Relaxed crystal structures

AlPO4 (C2), relaxed in r2SCAN:
{"group": "C2", "cell": {"a": 16.682, "b": 5.136, "c": 13.607, "beta": 91.32}, "sites": [["Al", "4c", 0.0494, 0, 0.2316], ["Al", "4c", 0.1485, 0.3942, 0.5373], ["Al", "4c", 0.1679, 0.5119, 0.915], ["P", "4c", 0.054, 0.5002, 0.7312], ["P", "4c", 0.1461, 1.0113, 0.0394], ["P", "4c", 0.1649, 0.8946, 0.4131], ["O", "4c", 0.0141, 0.317, 0.242], ["O", "4c", 0.0263, 0.7816, 0.7415], ["O", "4c", 0.0811, 0.9495, 0.1124], ["O", "4c", 0.0774, 0.4514, 0.6252], ["O", "4c", 0.1403, 0.6187, 0.4416], ["O", "4c", 0.1324, 0.0847, 0.4892], ["O", "4c", 0.1339, 0.2876, 1.0005], ["O", "4c", 0.127, 0.4533, 0.7989], ["O", "4c", 0.131, 0.9569, 0.3113], ["O", "4c", 0.14, 0.8214, 0.953], ["O", "4c", 0.2284, 0.9867, 0.0909], ["O", "4c", 0.2439, 0.4172, 0.5905]]}

AlPO4 (P-43n), relaxed in r2SCAN:
{"group": "P-43n", "cell": {"a": 8.871}, "sites": [["Al", "6d", 0.25, 0, 0.5], ["P", "6c", 0.25, 0.5, 0], ["O", "24i", 0.1354, 0.1527, 0.4576]]}

BeSO4 (P-43n), relaxed in r2SCAN:
{"group": "P-43n", "cell": {"a": 8.055}, "sites": [["Be", "6d", 0.25, 0, 0.5], ["S", "6c", 0.25, 0.5, 0], ["O", "24i", 0.1338, 0.1476, 0.4291]]}

BPO4 (P-43n), relaxed in r2SCAN:
{"group": "P-43n", "cell": {"a": 7.766}, "sites": [["B", "6d", 0.25, 0, 0.5], ["P", "6c", 0.25, 0.5, 0], ["O", "24i", 0.1453, 0.1386, 0.4272]]}

BPO4 (I-43d), relaxed in r2SCAN:
{"group": "I-43d", "cell": {"a": 9.265}, "sites": [["P", "12a", 0.375, 0, 0.25], ["B", "12b", 0.875, 0, 0.25], ["O", "48e", 0.475, 0.8733, 0.2808]]}

BeSO4 (I-43d), relaxed in r2SCAN:
{"group": "I-43d", "cell": {"a": 9.576}, "sites": [["S", "12a", 0.375, 0, 0.25], ["Be", "12b", 0.875, 0, 0.25], ["O", "48e", 0.4647, 0.8775, 0.2703]]}
